Relaxed structures from a DFT study of Si on O's site in HfZrO4 (P21)

They can include metastable forms and reference structures, such as a clean host or a free molecule. Learned potentials proposed many of the starting structures, and made any amorphous part.

A periodic cell (Hf16O63SiZr16, charge -2), relaxed in r2SCAN:
96
Lattice="-0.0046 0 10.5321 10.0993 0 5.2652 -0.0023 10.1551 5.266" pbc="T T T"
O 2.358 0.868 1.771
Zr 1.239 2.905 2.316
Zr 3.855 0.046 2.808
O 2.961 3.283 3.35
Si 0.594 1.087 3.707
O 5.268 1.295 3.855
O 0.149 6.385 3.904
O 0.175 3.922 4.017
O 7.899 0.73 4.569
O 2.819 5.875 4.555
O 3.031 0.588 4.666
Hf 3.856 2.513 5.09
Hf 6.2 0.041 5.428
Hf 1.158 5.1 5.45
O 7.213 3.268 5.94
O 2.227 3.339 5.955
O 2.201 8.384 6.008
O 9.931 1.325 6.352
O 4.848 1.301 6.484
O 4.827 6.361 6.47
O 4.869 3.828 6.659
O 7.168 0.782 7.143
O 2.193 0.746 7.212
O 2.136 5.816 7.196
O 7.191 5.821 7.166
Zr 1.164 2.553 7.722
Zr 6.244 2.574 7.725
Zr 6.217 7.649 7.744
Zr 1.146 7.657 7.79
Zr 3.839 5.083 8.046
Zr 3.902 0.029 8.068
Zr 8.874 5.13 8.086
O 2.909 3.237 8.545
O 7.888 3.354 8.63
O 2.886 8.339 8.62
O 7.941 8.302 8.63
O 0.212 1.276 9.124
O 5.231 1.287 9.112
O 0.15 6.274 9.1
O 5.215 6.344 9.118
O 0.203 3.803 9.278
O 5.211 3.82 9.329
O 5.295 8.879 9.316
O 0.132 8.668 9.47
O 2.868 0.731 9.781
O 7.815 0.764 9.812
O 2.834 5.849 9.807
O 7.861 5.868 9.848
Hf 3.878 2.518 10.342
Hf 9.001 2.465 10.285
Hf 3.899 7.625 10.329
Hf 8.925 7.66 10.384
Hf 1.137 5.133 10.625
Hf 6.221 0.011 10.716
Hf 1.186 0.062 10.737
Hf 6.226 5.041 10.696
Hf 1.194 9.999 10.922
O 2.196 3.341 11.041
O 7.235 3.281 11.225
O 2.224 8.185 11.302
O 7.261 8.413 11.28
O 4.911 1.3 11.7
O 4.829 6.35 11.729
O 9.87 6.352 11.744
O 9.833 1.233 11.844
O 4.837 3.816 11.927
O 9.936 3.805 11.895
O 4.856 8.9 11.911
O 9.917 8.873 11.927
O 7.186 0.676 12.477
O 2.087 5.624 12.5
O 7.162 5.769 12.464
Zr 6.246 2.55 12.958
Zr 6.198 7.618 12.987
Zr 1.193 7.565 13.075
Zr 3.889 5.092 13.349
Zr 8.894 5.052 13.289
Zr 8.806 10.071 13.296
Zr 8.915 0.02 13.371
O 7.961 3.21 13.836
O 7.883 8.205 13.912
O 2.904 8.329 13.885
O 5.231 6.365 14.42
O 5.256 3.827 14.588
O 0.206 8.906 14.641
O 5.24 8.904 14.594
O 7.9 5.726 15.102
Hf 8.923 2.557 15.621
Hf 8.86 7.537 15.668
Hf 3.854 7.653 15.655
Hf 6.193 5.073 15.969
O 7.228 8.37 16.523
O 9.919 6.37 17.019
O 9.782 3.914 17.083
O 4.841 8.895 17.205
O 9.922 8.834 17.321

A periodic cell (Hf16O63SiZr16), relaxed in r2SCAN:
96
Lattice="-0.0046 0 10.5321 10.0993 0 5.2652 -0.0023 10.1551 5.266" pbc="T T T"
O 2.118 0.639 1.927
Zr 1.164 2.505 2.281
Zr 3.859 0.043 2.793
O 5.251 1.282 3.884
O 0.17 6.324 3.875
O 0.237 3.772 4.093
O 2.828 5.846 4.521
O 7.867 0.742 4.599
Si 1.505 2.192 4.638
O 2.794 0.899 4.665
Hf 4.178 2.622 5.06
Hf 1.141 5.181 5.421
O 2.314 3.315 5.719
O 7.23 3.27 5.955
O 2.168 8.313 5.956
O 9.857 1.225 6.437
O 4.849 1.291 6.484
O 4.837 6.37 6.473
O 4.898 3.852 6.627
O 7.158 0.706 7.212
O 2.145 5.792 7.156
O 7.205 5.796 7.199
O 2.088 0.628 7.275
Zr 1.131 2.453 7.687
Zr 6.258 2.565 7.745
Zr 6.187 7.643 7.738
Zr 1.17 7.664 7.753
Zr 8.899 0.049 8.04
Zr 3.865 0.014 8.088
Zr 3.843 5.093 8.052
Zr 8.899 5.062 8.059
O 2.884 3.216 8.486
O 7.946 3.251 8.622
O 7.882 8.285 8.645
O 2.859 8.398 8.632
O 5.242 1.282 9.142
O 0.174 6.385 9.119
O 5.216 6.362 9.127
O 0.177 1.267 9.17
O 0.195 3.827 9.297
O 5.231 3.83 9.289
O 5.202 8.915 9.34
O 0.151 8.97 9.357
O 7.899 5.808 9.837
O 2.823 5.855 9.781
O 2.845 0.746 9.853
O 7.899 0.695 9.851
Hf 3.877 2.558 10.323
Hf 8.946 2.438 10.38
Hf 3.853 7.623 10.366
Hf 8.884 7.605 10.383
Hf 6.193 0.001 10.709
Hf 1.139 5.109 10.665
Hf 6.216 5.081 10.692
Hf 6.207 10.14 10.736
Hf 1.021 10.09 10.889
O 2.24 3.365 11.14
O 7.265 3.264 11.219
O 7.227 8.36 11.247
O 2.174 8.32 11.258
O 4.803 1.298 11.731
O 4.849 6.361 11.715
O 9.871 6.356 11.747
O 9.607 1.135 11.91
O 4.905 3.828 11.869
O 9.982 3.802 11.905
O 4.841 8.895 11.947
O 9.911 8.873 11.95
O 2.139 5.771 12.434
O 7.076 0.63 12.501
O 7.196 5.769 12.455
Zr 6.256 2.556 12.94
Zr 1.178 7.583 13.014
Zr 6.222 7.616 13.015
Zr 3.862 5.069 13.291
Zr 8.929 5.069 13.307
O 3.112 3.225 13.772
O 7.986 3.199 13.833
O 2.865 8.345 13.888
O 7.918 8.292 13.883
O 5.225 6.362 14.41
O 5.41 3.868 14.532
O 0.144 8.863 14.618
O 5.214 8.9 14.602
O 7.928 5.795 15.09
Hf 8.926 2.562 15.61
Hf 3.853 7.616 15.615
Hf 8.892 7.627 15.623
Hf 1.15 10.121 15.948
Hf 6.253 5.14 15.973
O 7.196 8.322 16.494
O 9.886 6.349 16.995
O 9.843 3.839 17.126
O 4.81 8.914 17.208
O 9.858 8.818 17.26
Zr 8.821 10.133 18.684

A periodic cell (Hf16O63SiZr16, charge +2), relaxed in r2SCAN:
96
Lattice="-0.0046 0 10.5321 10.0993 0 5.2652 -0.0023 10.1551 5.266" pbc="T T T"
O 2.123 0.69 1.894
Zr 1.133 2.576 2.114
Zr 3.853 0.041 2.775
O 2.75 3.04 3.434
O 5.229 1.282 3.885
O 0.166 6.295 3.881
O 0.407 3.691 4.068
O 2.842 5.823 4.516
O 7.873 0.739 4.583
O 2.765 0.941 4.68
Si 1.566 2.338 4.69
Hf 4.186 2.569 5.151
Hf 1.163 5.221 5.462
O 7.208 3.256 5.938
O 2.35 3.354 5.851
O 2.169 8.321 5.957
O 4.886 1.258 6.504
O 9.868 1.281 6.461
O 4.847 6.354 6.465
O 4.927 3.825 6.673
O 7.188 0.689 7.202
O 2.161 5.829 7.167
O 7.203 5.786 7.185
O 2.097 0.655 7.272
Zr 1.137 2.474 7.713
Zr 6.179 7.643 7.738
Zr 6.301 2.546 7.771
Zr 1.173 7.689 7.755
Zr 8.895 0.011 8.039
Zr 8.872 5.097 8.037
Zr 3.856 5.084 8.059
O 2.887 3.228 8.528
O 8.048 3.226 8.6
O 7.893 8.266 8.633
O 2.85 8.428 8.645
O 5.25 1.268 9.132
O 0.171 6.404 9.123
O 5.223 6.352 9.139
O 0.17 1.263 9.172
O 0.182 3.836 9.278
O 5.263 3.809 9.31
O 5.205 8.91 9.329
O 0.155 9 9.349
O 2.854 0.726 9.839
O 7.94 0.72 9.829
O 7.902 5.769 9.833
O 2.826 5.858 9.787
Hf 3.905 2.523 10.298
Hf 8.98 2.466 10.4
Hf 3.853 7.629 10.364
Hf 8.887 7.595 10.369
Hf 1.126 5.147 10.623
Hf 6.213 5.071 10.707
Hf 6.225 10.112 10.722
Hf 1.05 10.14 10.862
O 2.215 3.322 11.125
O 7.253 3.249 11.214
O 7.229 8.34 11.239
O 2.183 8.339 11.263
O 4.82 1.28 11.717
O 4.814 6.34 11.746
O 9.874 6.381 11.76
O 9.634 1.152 11.896
O 4.825 3.795 11.92
O 9.974 3.83 11.884
O 4.85 8.876 11.938
O 9.907 8.899 11.931
O 2.119 5.717 12.436
O 7.091 0.635 12.495
O 7.182 5.771 12.45
Zr 6.242 2.532 12.937
Zr 1.176 7.587 13.006
Zr 6.222 7.62 13.014
Zr 3.866 5.12 13.295
Zr 8.916 5.096 13.305
Zr 3.858 10.142 13.349
O 7.941 3.239 13.835
O 2.874 8.315 13.884
O 7.93 8.313 13.873
O 5.216 6.356 14.396
O 5.26 3.853 14.53
O 0.154 8.847 14.603
O 5.224 8.89 14.602
O 7.91 5.814 15.086
Hf 8.88 2.56 15.562
Hf 3.862 7.62 15.624
Hf 8.897 7.646 15.63
Hf 1.157 10.111 15.929
Hf 6.24 5.12 15.957
Hf 6.217 10.15 15.968
O 7.205 8.335 16.496
O 9.884 6.357 16.99
O 9.839 3.853 17.081
O 9.879 8.834 17.241
O 4.811 8.908 17.202
Zr 8.838 10.117 18.658

A periodic cell (Hf16O63SiZr16, charge +2, atomic moments summing to 1.3 μB), relaxed in r2SCAN:
96
Lattice="-0.0046 0 10.5321 10.0993 0 5.2652 -0.0023 10.1551 5.266" pbc="T T T"
O 2.11 0.652 1.899
Zr 1.094 2.503 2.131
Zr 3.856 0.037 2.78
O 2.86 3.13 3.415
O 5.243 1.289 3.887
O 0.172 6.295 3.888
O 0.349 3.698 4.068
Si 1.597 2.297 4.52
O 2.841 5.803 4.542
O 7.867 0.735 4.566
O 2.801 0.919 4.642
Hf 4.179 2.583 5.138
Hf 1.145 5.179 5.455
O 2.257 3.226 5.824
O 7.187 3.252 5.938
O 2.176 8.301 5.958
O 9.848 1.221 6.399
O 4.87 1.269 6.505
O 4.847 6.364 6.478
O 4.889 3.84 6.664
O 7.168 0.71 7.202
O 2.148 5.785 7.17
O 7.203 5.79 7.188
O 2.115 0.687 7.251
Zr 6.193 7.646 7.739
Zr 1.142 2.508 7.784
Zr 6.268 2.561 7.765
Zr 1.181 7.666 7.753
Zr 8.88 5.09 8.042
Zr 3.864 0.001 8.089
Zr 3.858 5.105 8.073
O 2.892 3.238 8.532
O 7.993 3.249 8.61
O 7.899 8.287 8.632
O 2.858 8.409 8.643
O 5.249 1.277 9.145
O 0.173 6.404 9.13
O 5.228 6.365 9.149
O 0.167 1.262 9.153
O 0.194 3.83 9.293
O 5.245 3.823 9.316
O 5.208 8.918 9.328
O 0.161 9.018 9.345
O 2.841 0.746 9.84
O 7.949 0.718 9.837
O 7.898 5.785 9.836
O 2.824 5.864 9.795
Hf 3.893 2.541 10.329
Hf 8.919 2.473 10.383
Hf 3.865 7.629 10.369
Hf 8.886 7.596 10.372
Hf 6.216 -0.001 10.701
Hf 1.135 5.136 10.656
Hf 6.208 5.087 10.71
Hf 6.221 10.126 10.721
Hf 1.082 10.096 10.868
O 7.252 3.267 11.216
O 2.226 3.353 11.152
O 7.236 8.359 11.25
O 2.191 8.34 11.271
O 4.821 1.285 11.732
O 4.819 6.346 11.749
O 9.872 6.356 11.756
O 9.732 1.191 11.86
O 4.849 3.804 11.921
O 9.977 3.8 11.9
O 4.848 8.886 11.939
O 9.916 8.865 11.931
O 2.123 5.745 12.45
O 7.131 0.672 12.466
O 7.186 5.774 12.455
Zr 6.238 2.547 12.956
Zr 1.174 7.582 13.024
Zr 6.211 7.616 13.015
Zr 3.847 5.086 13.315
Zr 8.916 5.096 13.311
Zr 8.863 10.146 13.267
O 7.957 3.234 13.83
O 2.869 8.331 13.894
O 7.924 8.301 13.878
O 5.208 6.354 14.402
O 5.306 3.856 14.539
O 0.152 8.846 14.598
O 5.226 8.893 14.6
O 7.914 5.812 15.091
Hf 8.869 2.558 15.576
Hf 3.868 7.614 15.626
Hf 8.902 7.646 15.628
Hf 1.163 10.085 15.922
Hf 6.24 5.129 15.963
O 7.216 8.347 16.5
O 9.886 6.363 17
O 9.805 3.846 17.088
O 9.887 8.844 17.242
O 4.825 8.914 17.201
Zr 8.846 10.136 18.639

A periodic cell (Hf16O63SiZr16, charge +4), relaxed in r2SCAN:
96
Lattice="-0.0046 0 10.5321 10.0993 0 5.2652 -0.0023 10.1551 5.266" pbc="T T T"
O 2.208 0.709 1.813
Zr 1.157 2.511 2.033
Zr 3.864 0.03 2.755
O 2.769 3.171 3.391
O 5.186 1.271 3.845
O 0.134 6.257 3.926
O 0.221 3.684 4.179
O 7.798 0.745 4.501
Si 1.408 2.255 4.516
O 2.718 0.981 4.615
O 2.785 5.83 4.566
Hf 4.085 2.576 5.117
Hf 1.108 5.137 5.48
O 0.347 1.468 5.709
O 2.171 3.196 5.788
O 7.207 3.275 5.945
O 2.255 8.336 6.099
O 9.932 1.206 6.314
O 4.856 1.263 6.469
O 4.85 6.35 6.493
O 4.846 3.823 6.635
O 7.193 0.776 7.14
O 2.162 0.578 7.188
O 2.143 5.779 7.185
O 7.194 5.786 7.191
Zr 1.198 2.455 7.73
Zr 6.223 2.567 7.716
Zr 6.179 7.595 7.744
Zr 1.184 7.617 7.798
Zr 8.871 5.068 8.049
Zr 3.842 5.066 8.068
O 2.909 3.21 8.501
O 7.944 3.247 8.625
O 7.855 8.274 8.71
O 0.035 1.215 8.889
O 2.667 8.631 8.917
O 5.266 1.26 9.127
O 5.201 6.348 9.156
O 0.153 6.387 9.173
O 0.205 3.783 9.326
O 5.235 3.819 9.312
O 5.2 8.882 9.318
O 0.082 8.977 9.339
O 7.987 0.742 9.723
O 2.796 0.809 9.794
O 7.856 5.792 9.837
O 2.794 5.896 9.759
Hf 3.923 2.531 10.324
Hf 8.715 2.532 10.385
Hf 8.862 7.544 10.434
Hf 3.922 7.564 10.374
Hf 6.256 0.008 10.674
Hf 1.119 5.147 10.669
Hf 6.174 5.097 10.726
Hf 1.411 9.745 10.692
Hf 6.192 10.127 10.713
O 2.295 3.416 11.126
O 7.176 3.358 11.254
O 2.251 8.101 11.405
O 7.303 8.459 11.354
O 4.923 1.262 11.709
O 4.797 6.325 11.771
O 9.873 6.332 11.797
O 4.825 3.791 11.945
O 4.838 8.865 11.941
O 9.906 3.75 11.988
O 9.961 8.82 11.97
O 7.438 0.92 12.268
O 7.198 5.829 12.443
O 2.054 5.692 12.5
Zr 6.213 2.576 12.986
Zr 6.157 7.576 13.04
Zr 1.15 7.552 13.124
Zr 8.753 9.984 13.191
Zr 3.776 5.048 13.328
Zr 8.91 5.078 13.342
Zr 3.854 10.149 13.366
O 7.884 3.317 13.883
O 7.85 8.31 13.938
O 2.804 8.387 14.009
O 5.161 6.326 14.409
O 5.246 3.831 14.551
O 5.235 8.87 14.633
O 0.115 8.794 14.666
O 7.871 5.872 15.109
Hf 8.853 2.523 15.534
Hf 3.872 7.586 15.643
Hf 8.885 7.639 15.669
Hf 1.225 10.015 15.915
Hf 6.23 5.095 15.954
O 7.306 8.468 16.624
O 9.85 6.4 17.049
O 9.822 3.827 17.102
O 4.864 8.906 17.228
O 9.999 8.968 17.24
Zr 8.769 9.992 18.634

A periodic cell (Hf16O63SiZr16, charge -1, atomic moments summing to 0.7 μB), relaxed in r2SCAN:
96
Lattice="-0.0046 0 10.5321 10.0993 0 5.2652 -0.0023 10.1551 5.266" pbc="T T T"
O 2.089 0.768 2.075
Zr 1.24 2.971 2.343
Zr 3.883 0.027 2.843
O 2.978 3.277 3.348
Si 0.699 0.963 3.504
O 5.277 1.304 3.862
O 0.152 6.375 3.9
O 0.174 3.9 4.022
O 7.889 0.731 4.545
O 2.82 5.877 4.551
O 3.057 0.587 4.698
Hf 3.875 2.531 5.103
Hf 6.196 0.057 5.428
Hf 1.158 5.098 5.453
O 2.215 3.316 5.939
O 7.208 3.274 5.932
O 2.213 8.401 6.02
O 9.907 1.308 6.315
O 4.841 1.315 6.505
O 4.835 6.37 6.472
O 4.86 3.841 6.641
O 7.15 0.803 7.137
O 2.199 0.731 7.248
O 2.142 5.809 7.189
O 7.196 5.828 7.16
Zr 1.172 2.554 7.71
Zr 6.231 2.593 7.712
Zr 6.228 7.65 7.737
Zr 1.158 7.644 7.787
Zr 3.85 5.096 8.045
Zr 3.905 0.033 8.095
Zr 8.871 5.135 8.072
O 2.918 3.237 8.544
O 7.907 3.337 8.602
O 2.893 8.334 8.633
O 7.942 8.316 8.63
O 0.189 1.27 9.076
O 5.243 1.296 9.143
O 0.166 6.275 9.102
O 5.228 6.356 9.125
O 0.212 3.796 9.272
O 5.232 3.836 9.304
O 5.29 8.893 9.316
O 0.155 8.68 9.468
O 7.86 0.725 9.792
O 2.85 5.838 9.811
O 7.866 5.872 9.836
O 2.862 0.743 9.884
Hf 8.993 2.458 10.253
Hf 3.896 2.554 10.334
Hf 3.905 7.62 10.338
Hf 8.925 7.652 10.38
Hf 1.142 5.126 10.616
Hf 1.15 0.04 10.714
Hf 6.215 0.025 10.721
Hf 6.237 5.05 10.686
Hf 1.248 9.997 10.9
O 2.202 3.315 11.06
O 7.261 3.252 11.182
O 2.232 8.177 11.307
O 7.285 8.45 11.304
O 9.892 1.227 11.739
O 4.828 1.29 11.745
O 9.877 6.346 11.741
O 4.836 6.354 11.735
O 4.862 3.821 11.908
O 9.928 3.798 11.888
O 9.923 8.85 11.925
O 4.858 8.912 11.921
O 7.191 0.71 12.448
O 7.168 5.763 12.45
O 2.088 5.606 12.503
Zr 6.246 2.561 12.961
Zr 6.189 7.609 12.988
Zr 1.202 7.562 13.076
Zr 8.737 10.014 13.241
Zr 8.913 0.015 13.335
Zr 8.902 5.06 13.29
Zr 3.9 5.096 13.351
O 7.956 3.222 13.821
O 7.895 8.167 13.907
O 2.903 8.345 13.898
O 5.233 6.371 14.421
O 5.266 3.835 14.575
O 0.2 8.905 14.646
O 5.249 8.908 14.602
O 7.914 5.728 15.105
Hf 8.914 2.555 15.602
Hf 8.882 7.547 15.671
Hf 3.857 7.655 15.66
Hf 6.204 5.082 15.956
O 7.248 8.394 16.523
O 9.93 6.37 17.017
O 9.783 3.918 17.076
O 4.858 8.903 17.212
O 9.946 8.838 17.322

A periodic cell (Hf16O63SiZr16, charge +1, atomic moments summing to 0.7 μB), relaxed in r2SCAN:
96
Lattice="-0.0046 0 10.5321 10.0993 0 5.2652 -0.0023 10.1551 5.266" pbc="T T T"
O 2.13 0.663 1.909
Zr 1.172 2.541 2.213
Zr 3.863 0.043 2.78
O 2.993 3.203 3.306
O 5.241 1.282 3.883
O 0.172 6.297 3.877
O 0.344 3.712 4.083
O 2.838 5.842 4.522
O 7.874 0.742 4.596
O 2.767 0.955 4.646
Si 1.496 2.245 4.659
Hf 4.175 2.607 5.088
Hf 1.159 5.195 5.441
O 2.316 3.319 5.76
O 7.233 3.271 5.954
O 2.175 8.315 5.96
O 9.88 1.253 6.448
O 4.866 1.282 6.487
O 4.848 6.366 6.473
O 4.91 3.844 6.641
O 7.175 0.7 7.208
O 2.158 5.802 7.16
O 7.21 5.792 7.195
O 2.101 0.644 7.267
Zr 1.136 2.464 7.702
Zr 6.187 7.645 7.74
Zr 6.278 2.56 7.75
Zr 1.179 7.674 7.754
Zr 8.897 0.028 8.036
Zr 8.886 5.074 8.044
Zr 3.87 0.006 8.085
Zr 3.857 5.09 8.057
O 2.892 3.221 8.498
O 8 3.235 8.617
O 7.892 8.271 8.643
O 2.859 8.415 8.642
O 5.255 1.277 9.135
O 0.179 6.396 9.122
O 5.228 6.359 9.135
O 0.181 1.262 9.174
O 0.195 3.832 9.291
O 5.252 3.822 9.295
O 5.207 8.915 9.335
O 0.154 8.992 9.355
O 2.855 0.738 9.845
O 7.928 0.703 9.845
O 7.91 5.78 9.838
O 2.831 5.858 9.783
Hf 3.896 2.544 10.311
Hf 8.952 2.449 10.4
Hf 3.86 7.624 10.368
Hf 8.887 7.594 10.38
Hf 1.141 5.125 10.648
Hf 6.216 5.078 10.704
Hf 6.215 10.132 10.729
Hf 1.033 10.102 10.892
O 2.241 3.352 11.131
O 7.263 3.257 11.222
O 7.233 8.354 11.245
O 2.184 8.332 11.262
O 4.818 1.291 11.722
O 4.84 6.352 11.73
O 9.881 6.365 11.754
O 9.618 1.139 11.915
O 4.881 3.813 11.892
O 9.978 3.812 11.896
O 4.85 8.889 11.943
O 9.913 8.883 11.944
O 2.136 5.754 12.434
O 7.086 0.627 12.502
O 7.197 5.771 12.453
Zr 6.257 2.545 12.945
Zr 1.183 7.58 13.016
Zr 6.222 7.615 13.015
Zr 3.86 5.076 13.3
Zr 8.929 5.081 13.308
O 7.976 3.214 13.836
O 2.873 8.337 13.888
O 7.928 8.304 13.877
O 5.223 6.357 14.406
O 5.366 3.86 14.531
O 0.151 8.849 14.617
O 5.225 8.897 14.6
O 7.926 5.806 15.089
Hf 8.914 2.562 15.594
Hf 3.864 7.62 15.618
Hf 8.9 7.635 15.627
Hf 1.16 10.115 15.939
Hf 6.252 5.133 15.965
Hf 6.208 10.152 15.974
O 7.206 8.327 16.495
O 9.888 6.35 16.993
O 9.857 3.842 17.114
O 4.816 8.913 17.203
O 9.871 8.822 17.258
Zr 8.83 10.124 18.68

A periodic cell (Hf16O63SiZr16, charge +3, atomic moments summing to 0.7 μB), relaxed in r2SCAN:
96
Lattice="-0.0046 0 10.5321 10.0993 0 5.2652 -0.0023 10.1551 5.266" pbc="T T T"
O 2.163 0.676 1.866
Zr 1.104 2.498 2.148
Zr 3.858 0.042 2.767
O 2.888 3.18 3.369
O 5.211 1.274 3.853
O 0.143 6.269 3.927
O 0.237 3.691 4.135
O 7.814 0.714 4.526
Si 1.439 2.218 4.544
O 2.757 0.962 4.647
O 2.797 5.816 4.572
Hf 4.119 2.594 5.093
Hf 1.111 5.138 5.47
O 0.355 1.466 5.737
O 2.188 3.192 5.776
O 7.196 3.263 5.93
O 2.233 8.325 6.087
O 9.913 1.192 6.279
O 4.852 1.269 6.472
O 4.846 6.355 6.494
O 4.847 3.833 6.629
O 2.158 0.573 7.204
O 7.184 0.75 7.158
O 2.137 5.775 7.185
O 7.191 5.797 7.182
Zr 1.194 2.453 7.724
Zr 6.214 2.56 7.715
Zr 6.171 7.605 7.738
Zr 1.161 7.63 7.791
Zr 8.863 0.001 7.952
Zr 8.87 5.091 8.038
Zr 3.84 5.073 8.069
O 2.901 3.21 8.498
O 7.912 3.284 8.603
O 7.876 8.25 8.681
O 0.027 1.228 8.878
O 2.672 8.613 8.915
O 5.25 1.267 9.133
O 0.155 6.383 9.167
O 5.207 6.35 9.151
O 0.204 3.79 9.315
O 5.219 3.823 9.31
O 5.197 8.889 9.317
O 0.103 8.971 9.342
O 7.944 0.747 9.783
O 2.791 0.802 9.813
O 7.871 5.783 9.841
O 2.804 5.876 9.775
Hf 3.889 2.547 10.338
Hf 8.742 2.528 10.321
Hf 3.936 7.557 10.382
Hf 8.858 7.555 10.44
Hf 6.23 0.013 10.676
Hf 1.118 5.13 10.684
Hf 6.185 5.09 10.721
Hf 1.418 9.73 10.693
Hf 6.195 10.121 10.728
O 2.247 3.385 11.139
O 7.191 3.331 11.23
O 7.226 8.375 11.281
O 2.258 8.095 11.406
O 4.884 1.268 11.719
O 4.813 6.324 11.765
O 9.874 6.332 11.791
O 4.836 3.799 11.924
O 9.922 3.758 11.961
O 9.928 8.829 11.974
O 4.832 8.869 11.956
O 7.365 0.865 12.326
O 2.054 5.692 12.507
O 7.201 5.804 12.452
Zr 6.219 2.579 12.969
Zr 6.207 7.595 13.048
Zr 1.143 7.558 13.119
Zr 3.79 5.046 13.326
Zr 8.918 5.071 13.334
Zr 3.859 10.148 13.37
O 7.906 3.292 13.861
O 7.868 8.355 13.921
O 2.806 8.374 14.001
O 5.17 6.34 14.412
O 5.3 3.847 14.539
O 5.221 8.877 14.642
O 0.116 8.807 14.664
O 7.872 5.875 15.094
Hf 8.862 2.526 15.535
Hf 3.867 7.587 15.64
Hf 8.867 7.656 15.634
Hf 1.216 10.025 15.931
Hf 6.233 5.11 15.952
O 7.281 8.452 16.607
O 9.849 6.413 17.04
O 9.795 3.837 17.103
O 4.837 8.904 17.235
O 9.995 8.976 17.233
Zr 8.764 9.992 18.64

A periodic cell (Hf16O63SiZr16, charge +6), relaxed in r2SCAN:
96
Lattice="-0.0046 0 10.5321 10.0993 0 5.2652 -0.0023 10.1551 5.266" pbc="T T T"
O 2.264 0.898 1.876
Zr 1.287 2.66 2.296
Zr 3.877 0.005 2.763
O 2.862 3.37 3.371
O 5.254 1.228 3.796
O 0.08 6.209 3.78
O 0.201 3.619 3.945
O 2.829 0.914 4.445
O 7.765 0.948 4.622
Hf 3.884 2.569 5.049
Hf 1.231 4.957 5.302
Hf 6.126 0.043 5.455
O 0.004 1.208 5.723
O 2.264 3.295 5.989
O 7.356 3.48 6.059
O 2.462 8.486 6.2
O 4.792 1.284 6.437
O 4.897 6.343 6.459
O 9.906 1.251 6.586
O 4.895 3.818 6.603
O 0.059 8.804 6.934
O 2.251 5.758 7.023
O 2.168 0.69 7.134
O 7.121 0.815 7.171
Zr 1.249 2.49 7.693
Zr 6.21 2.564 7.693
Zr 1.362 7.433 7.741
Zr 6.215 7.577 7.8
Zr 8.868 5.057 7.901
Zr 3.864 5.014 7.996
Zr 3.832 0.004 8.088
O 2.884 3.226 8.604
O 7.864 3.332 8.628
O 7.781 8.355 8.826
O 2.551 8.669 8.932
O 5.248 1.265 9.12
O 5.165 6.339 9.072
O 0.055 6.44 9.063
O 0.217 1.25 9.215
O 0.239 3.868 9.243
O 5.206 3.799 9.305
O 5.13 8.864 9.359
O 7.729 5.826 9.54
O 2.708 6.018 9.59
O 7.983 0.758 9.747
O 2.871 0.752 9.852
Hf 8.831 2.699 10.332
Hf 3.895 2.515 10.363
Hf 3.859 7.585 10.372
Hf 8.774 7.336 10.478
Hf 6.117 0.015 10.595
Hf 6.17 5.054 10.64
Hf 1.183 5.168 10.626
Hf 1.53 9.915 10.634
O 2.274 3.424 11.203
O 7.289 3.453 11.316
O 2.253 8.247 11.425
O 7.518 8.697 11.435
O 10.036 6.226 11.639
O 5.016 1.276 11.733
O 4.861 6.316 11.671
O 9.937 3.686 11.858
O 4.904 3.793 11.929
O 4.888 8.869 11.938
O 7.434 6.096 12.075
O 7.863 0.81 12.215
O 2.168 5.811 12.396
Zr 6.276 2.575 13.037
Zr 6.17 7.567 12.953
Zr 1.154 7.593 13.126
Zr 8.654 9.836 13.061
Zr 8.949 5.019 13.178
Zr 3.837 5.083 13.259
O 7.986 3.251 13.864
O 7.797 8.205 13.934
O 2.797 8.411 13.995
O 5.205 6.331 14.332
O 5.288 3.779 14.537
O 5.212 8.87 14.617
O 7.759 5.672 14.799
O 0.111 8.741 14.885
O 2.788 5.915 15
O 9.822 9.218 15.02
Hf 8.971 2.626 15.625
Hf 8.666 7.241 15.607
Hf 3.868 7.579 15.613
Hf 6.164 5.046 15.907
Hf 1.234 10.106 16.096
Si 8.898 10.062 16.286
O 7.644 8.806 16.439
O 9.991 6.455 16.936
O 9.96 3.87 17.084
O 5.087 8.908 17.231
O 7.454 6.211 17.289
O 9.955 9.221 17.475
Zr 8.878 10.042 19.111
